Relaxed surfaces of AlIn3Mg4Pt2Au2Li4 (Cmm2)

Miller indices refer to the conventional cell with roughly a = 9.1 Å, b = 9.1 Å, c = 6.5 Å. A slab's termination, or an adsorbate's site, needn't be the most stable one. Unless it was free, the lattice is the bulk crystal's, which may come from another functional.

A (111) slab (3 Al, 6 Au, 9 In, 12 Li, 12 Mg and 6 Pt atoms), relaxed in r2SCAN with the first 16 atoms held:
48
Lattice="6.4383 0 0 0.0159 9.1444 0 0 0 25.935" pbc="T T F"
Au 4.935 4.563 11.742
Mg 0.008 2.24 11.838
In 3.227 2.244 11.842
Li 1.558 4.561 11.783
Mg 0.016 6.886 11.911
In 3.235 6.881 11.907
Li 1.596 9.137 11.924
Pt 4.931 9.136 11.993
Al 0.016 9.068 14.075
Mg 3.235 9.118 14.125
Au 1.519 2.164 14.162
Li 4.897 2.204 14.16
In 0.008 4.615 14.193
Mg 3.227 4.603 14.181
Li 4.874 6.918 14.163
Pt 1.539 6.986 14.161
Li 1.542 4.522 7.018
Li 1.852 9.097 6.961
In 3.293 6.686 7.131
In 3.263 2.358 7.244
Mg 6.349 2.225 7.337
Mg 6.348 6.823 7.259
Au 4.72 9.086 7.436
Pt 4.942 4.53 7.612
Al 0.074 4.46 9.486
Mg 3.167 4.51 9.544
Li 4.852 2.317 9.618
Pt 1.535 2.359 9.596
Au 1.533 6.711 9.59
Li 4.878 6.73 9.616
In 0.057 9.143 9.581
Mg 3.189 9.137 9.656
Au 4.933 0.014 16.297
Li 1.49 0.059 16.342
Li 1.641 4.57 16.355
Mg 6.422 6.848 16.382
In 3.276 2.332 16.525
Mg 6.367 2.358 16.457
In 3.243 6.881 16.457
Pt 4.888 4.631 16.631
Pt 1.451 2.411 18.531
Al 0.146 4.543 18.513
Au 1.441 6.829 18.618
Mg 3.097 0.096 18.726
Mg 3.059 4.573 18.695
In 0.039 0.1 18.941
Li 5.01 6.829 18.898
Li 5.01 2.411 19.106

A (111) slab (3 Al, 6 Au, 9 In, 12 Li, 12 Mg and 6 Pt atoms), relaxed in r2SCAN with the first 16 atoms held:
48
Lattice="6.4383 0 0 0.0159 9.1444 0 0 0 25.9735" pbc="T T F"
Al 6.438 4.535 11.742
Mg 3.211 0.07 11.848
Li 4.858 2.385 11.829
Pt 1.523 2.453 11.828
Mg 3.219 4.585 11.791
Au 1.519 6.775 11.829
Li 4.897 6.816 11.827
In 6.43 0.082 11.86
Li 1.542 4.639 14.022
Au 4.92 4.642 13.981
In 3.211 2.322 14.081
Mg 6.43 2.318 14.077
In 3.219 6.96 14.146
Li 1.564 0.071 14.163
Pt 4.899 0.07 14.231
Mg 6.438 6.964 14.15
Li 5.885 6.926 5.676
Li 4.952 2.204 7.035
In 6.438 4.606 7.19
Mg 3.209 8.921 7.164
Mg 3.24 4.791 7.265
Al 0.138 9.046 7.341
Au 1.475 2.13 7.364
Pt 1.461 6.931 7.435
Au 4.87 0.086 9.427
In 3.229 2.389 9.525
In 3.272 6.852 9.498
Mg 6.315 6.87 9.46
Mg 6.426 2.351 9.579
Li 1.541 4.671 9.559
Li 1.645 9.136 9.556
Pt 4.927 4.582 9.708
Al 6.446 9.142 16.303
Mg 3.199 0.05 16.375
Au 1.501 2.199 16.411
Li 4.868 2.357 16.436
In 0.06 4.681 16.408
Mg 3.054 4.667 16.428
Li 4.844 6.913 16.431
Pt 1.522 7.093 16.392
Au 4.977 0.114 18.425
Pt 4.719 4.666 18.425
Li 1.488 0.104 18.693
Mg 6.429 6.723 18.696
In 3.176 6.909 18.722
In 3.204 2.42 18.821
Mg 6.423 2.64 18.793
Li 3.578 4.703 20.642

A (021) slab (3 Al, 6 Au, 9 In, 12 Li, 12 Mg and 6 Pt atoms), relaxed in r2SCAN with the first 16 atoms held:
48
Lattice="9.0939 0 0 -4.5469 7.9339 0 0 0 24.6892" pbc="T T F"
Mg 4.547 2.693 10.947
Mg -2.273 6.594 10.901
Mg 2.273 6.594 10.901
Mg 0 2.712 10.96
Au 0 0.032 11.7
Pt -2.157 4.067 11.911
Pt 2.157 4.067 11.911
Au 0 7.812 11.919
Al 0 5.227 12.726
In 2.273 1.397 12.822
In 6.82 1.397 12.822
In 4.547 5.289 12.769
Li 0 2.746 13.711
Li -2.183 6.602 13.691
Li 2.183 6.602 13.691
Li 4.547 2.691 13.788
Mg 2.267 1.245 7.332
Mg 6.827 1.245 7.332
Mg 4.547 5.365 7.325
Mg 0 5.364 7.391
Au 4.547 2.652 8.201
Au 0 2.503 8.259
Pt -2.383 6.679 8.317
Pt 2.383 6.679 8.317
Al 4.547 7.873 8.819
In -2.252 4.012 8.935
In 2.252 4.012 8.935
In 0 7.906 8.903
Li 2.192 1.285 10.024
Li 6.902 1.285 10.024
Li 4.547 5.374 9.983
Li 0 5.312 10.104
Mg -2.283 3.987 14.626
Mg 2.283 3.987 14.626
Mg 0 0.059 14.68
Mg 4.547 0.089 14.701
Au 0 5.341 15.439
Pt 2.391 1.455 15.677
Pt 6.703 1.455 15.677
Au 4.547 5.194 15.777
Al 4.547 2.61 16.268
In 0 2.651 16.427
In -2.264 6.728 16.456
In 2.264 6.728 16.456
Li 2.386 3.949 17.396
Li 6.708 3.949 17.396
Li 0 0.067 17.542
Li 4.547 0.193 17.496

A (001) slab (2 Al, 4 Au, 6 In, 8 Li, 8 Mg and 4 Pt atoms), relaxed in r2SCAN with the first 16 atoms held:
32
Lattice="6.4383 0 0 -0.0159 6.4383 0 0 0 25.6095" pbc="T T F"
Al 0 0 10.267
Mg 3.219 0 10.337
Mg -0.008 3.219 10.337
In 3.211 3.219 10.342
Li 1.542 1.546 11.946
Au 4.92 1.515 11.918
Au 1.503 4.923 11.918
Li 4.881 4.893 11.946
Mg 0 0 13.687
In 3.219 0 13.681
In -0.008 3.219 13.681
Mg 3.211 3.219 13.664
Pt 1.523 1.527 15.342
Li 4.858 1.576 15.295
Li 1.564 4.862 15.295
Pt 4.899 4.911 15.342
Mg 0 0 7.169
In 3.219 0 7.197
In -0.008 3.219 7.197
Mg 3.211 3.219 7.26
Pt 1.513 1.517 8.82
Li 4.871 1.563 8.809
Li 1.551 4.875 8.809
Pt 4.909 4.921 8.82
Al 0 0 16.733
Mg 3.219 0 16.833
Mg -0.008 3.219 16.833
In 3.211 3.219 16.991
Au 4.981 1.454 18.231
Au 1.442 4.984 18.231
Li 1.399 1.402 18.804
Li 5.024 5.036 18.804

A (010) slab (3 Al, 6 Au, 9 In, 12 Li, 12 Mg and 6 Pt atoms), relaxed in r2SCAN with the first 16 atoms held:
48
Lattice="6.4938 0 0 0 9.0939 0 0 0 25.8694" pbc="T T F"
Au 1.545 4.547 11.728
Li 4.921 4.547 11.815
Li 4.921 0 11.91
In 3.307 2.273 11.862
Mg 6.456 2.273 11.862
In 3.307 6.82 11.862
Mg 6.456 6.82 11.862
Au 1.545 0 11.996
Mg 3.313 0 14.141
Al 6.387 0 14.141
Li 1.572 2.183 14.141
Pt 4.969 2.157 14.141
Mg 3.29 4.547 14.141
In 6.462 4.547 14.141
Li 1.572 6.911 14.141
Pt 4.969 6.937 14.141
Li 4.154 0 5.923
Li 4.987 4.547 7.031
Mg 6.477 2.121 7.322
In 3.285 2.34 7.264
In 3.285 6.753 7.264
Mg 6.477 6.973 7.322
Au 1.749 0 7.419
Au 1.459 4.547 7.568
Mg 3.427 0 9.515
In 6.421 0 9.548
Mg 3.345 4.547 9.542
Al 6.336 4.547 9.544
Li 1.584 2.328 9.61
Pt 4.973 2.404 9.638
Pt 4.973 6.69 9.638
Li 1.584 6.766 9.61
Au 1.533 0 16.278
Li 4.982 0 16.409
Mg 0.012 2.287 16.38
Li 4.859 4.547 16.381
Mg 0.012 6.807 16.38
In 3.276 2.253 16.452
In 3.276 6.841 16.452
Au 1.59 4.547 16.639
Pt 5.051 2.36 18.508
Pt 5.051 6.734 18.508
Al 6.264 4.547 18.616
Mg 3.391 0 18.727
Mg 3.451 4.547 18.767
In 6.406 0 18.934
Li 1.423 2.345 18.924
Li 1.423 6.749 18.924

A (100) slab (3 Al, 6 Au, 9 In, 12 Li, 12 Mg and 6 Pt atoms), relaxed in r2SCAN with the first 16 atoms held:
48
Lattice="6.4938 0 0 0 9.1164 0 0 0 25.8242" pbc="T T F"
Mg 3.29 0 11.717
In 6.462 0 11.717
Li 4.921 2.327 11.717
Au 1.545 2.413 11.717
Mg 3.313 4.558 11.717
Al 6.387 4.558 11.717
Au 1.545 6.703 11.717
Li 4.921 6.79 11.717
Li 1.572 4.558 13.9
Pt 4.969 4.558 13.874
In 3.307 2.279 13.99
Mg 6.456 2.279 13.99
In 3.307 6.837 13.99
Mg 6.456 6.837 13.99
Li 1.572 0 14.081
Pt 4.969 0 14.107
Li 5.051 2.199 6.798
Li 5.051 6.917 6.798
In 6.48 4.558 7.082
Mg 3.119 0 7.227
Mg 3.168 4.558 7.233
Au 1.474 2.203 7.283
Au 1.474 6.913 7.283
Al 0.106 0 7.385
Pt 4.943 0 9.285
In 3.346 2.299 9.381
Mg 6.41 2.28 9.445
In 3.346 6.818 9.381
Mg 6.41 6.837 9.445
Li 1.638 0 9.573
Li 1.527 4.558 9.584
Pt 4.979 4.558 9.601
Al 6.4 0 16.249
Mg 3.217 4.558 16.188
Mg 3.276 0 16.257
Au 1.535 2.137 16.297
Li 4.887 2.268 16.278
In 0.013 4.558 16.291
Li 4.887 6.849 16.278
Au 1.535 6.979 16.297
Pt 4.986 0 18.247
Pt 4.718 4.558 18.312
Li 1.522 0 18.576
Mg 6.348 2.35 18.602
Mg 6.348 6.766 18.602
In 3.354 2.196 18.703
In 3.354 6.92 18.703
Li 1.899 4.558 18.856

A (112) slab (4 Al, 8 Au, 12 In, 16 Li, 16 Mg and 8 Pt atoms), relaxed in r2SCAN with the first 24 atoms held:
64
Lattice="6.4383 0 0 0.0319 14.4214 0 0 0 25.8495" pbc="T T F"
Li 1.58 0.699 10.801
Pt 4.915 0.677 10.865
Mg 0.008 2.858 11.432
In 3.227 2.86 11.437
In 0.024 10.112 11.519
Mg 3.243 10.104 11.503
Li 1.558 5.076 12.115
Au 4.935 5.091 12.077
Li 4.89 12.306 12.22
Pt 1.555 12.371 12.24
Al 0.032 14.373 12.819
Mg 3.251 14.405 12.881
Mg 0.016 7.24 12.974
In 3.235 7.238 12.968
Au 1.519 2.048 13.612
Li 4.897 2.088 13.622
Li 1.596 9.372 13.7
Pt 4.931 9.349 13.764
In 3.243 11.533 14.336
Mg 6.462 11.53 14.331
Mg 3.227 4.356 14.403
In 6.446 4.363 14.418
Li 1.574 13.749 15.014
Au 4.951 13.764 14.976
Li 1.563 6.916 6.774
Mg 0.076 4.387 7.247
In 3.173 4.572 7.193
Li 5.045 13.137 7.631
Pt 4.987 6.385 8.127
Au 1.541 13.837 8.13
Li 2.056 11.151 8.169
In 3.273 8.548 8.394
In 6.268 1.518 8.49
Mg 3.221 1.537 8.588
Mg 0.024 8.652 8.571
Au 4.802 10.738 9.313
Pt 1.54 3.626 9.372
Li 4.86 3.75 9.366
Al 0.138 5.754 9.877
Mg 3.142 5.788 9.961
Mg 0.028 12.865 10.089
In 3.298 12.97 10.054
Li 4.9 7.819 10.693
Au 1.538 7.828 10.8
Pt 1.543 6.617 15.117
Li 4.86 6.533 15.184
Al 0.076 8.67 15.683
In 3.3 1.483 15.832
Mg 6.348 1.481 15.798
Mg 3.178 8.736 15.779
Au 1.513 10.827 16.479
Li 1.658 3.564 16.563
Pt 4.875 3.713 16.67
Li 5.108 10.634 17.141
Mg 0.087 5.737 17.336
In 3.132 5.817 17.417
In 6.449 13.113 17.437
Mg 3.209 13.166 17.353
Au 4.98 7.93 17.583
Pt 1.509 0.929 17.793
Li 1.429 8.544 18.122
Al 6.305 2.614 18.369
Mg 3.348 2.597 18.622
Li 0.611 0.247 19.966
